Crystal record: SrGa2PtO6 (R-3)

SrGa2PtO6 was derived from SrB2PtO6 (R-3; itself a constructed crystal) by replacing B by Ga.

How was it computed?
We optimised the atoms and lattice with plane-wave r2SCAN in VASP, keeping the symmetry. We then ran the hybrid HSE06 (VASP) on the result.

Computing times, on virtual CPUs of a shared Intel Xeon server
Method | k-points | One run
r2SCAN (VASP) | 6×6×6 | 5.7 min on 1 CPU
LAK (VASP) | 6×6×6 | 7.3 min on 1 CPU
HSE06 (VASP) | 4×4×4 | 12 min on 16 CPUs
HSE06+BSE (VASP) | 6×6×6 | 31 min on 16 CPUs
One run is the wall time to compute the 10-atom cell from scratch, at fixed geometry with those k-points, plus any analysis of its bands, orbitals and charges, which differs between methods. The time of a method with +BSE in its name includes its semilocal bands and screening, but not the run whose gap it borrows.

An atom moved by 0.9 Å as the cell relaxed, so its bonds may not be those that it was built with. Spin-orbit coupling is left out of the properties listed below, though the crystal holds Pt. Optical values are for the mean permittivity over polarisations, from direct transitions, broadened by 0.1 eV or more, and lack excitons, local fields and phonons. They have a k-mesh of their own (8×8×8), which can leave them a few per cent off. The onset of absorption is not the band gap. In tests on known crystals, it was typically 23% too low in PBEsol and 8% too low in r2SCAN.

Where are the atoms?
The crystal is trigonal (R-3). Its primitive cell in JSON:
{"lattice_angstrom": [[-2.5878, 4.4822, 0.0], [-2.5878, -4.4822, 0.0], [2.5878, 1.4941, 5.9059]], "species": ["Ga", "Ga", "O", "O", "O", "O", "O", "O", "Sr", "Pt"], "fractional": [[0.1779, 0.3558, 0.5337], [0.8221, 0.6442, 0.4663], [0.2161, 0.7859, 0.6755], [0.7839, 0.2141, 0.3245], [0.8896, 0.1057, 0.6755], [0.1104, 0.8943, 0.3245], [0.5698, 0.4593, 0.6755], [0.4302, 0.5407, 0.3245], [0.0, 0.0, 0.0], [0.5, 0.0, 0.5]]}

What does the calculation predict?
Property | Method and value
Band gap (eV) | r2SCAN gives 3.00, HSE06 gives 4.42
Formation energy (eV/atom) | r2SCAN gives −1.948
Volume per atom (Å³) | r2SCAN gives 13.70
Onset of strong absorption (10 per μm), in eV | r2SCAN gives 4.51

In r2SCAN the gap is indirect; the valence edge is mainly O p and Pt d; the conduction edge is mainly Pt d and O p. Excitons were added by the Bethe-Salpeter equation (HSE06+BSE, in VASP), on r2SCAN bands moved rigidly to the gap of HSE06. In tests, such excitons' binding energies lay 10 to 90% above those of published calculations. The ions are held still. In a polar crystal their screening weakens the real binding, at times severalfold if it is well under 1 eV. HSE06's gap is often 1 to 3 eV too narrow in a wide-gap crystal, and about 1 eV in a thin film, which puts the excitons too low by as much, and an index up to 15% too high. In HSE06+BSE, the lowest direct exciton's binding energy is 2.29 eV, the lowest bright exciton's energy is 3.91 eV and the onset of strong absorption is 3.91 eV. The binding energy counts from the smallest direct gap, and that exciton is dark or weak.

What is known of its stability?
At 0 K, PBEsol in the program VASP finds no imaginary vibration at the zone centre.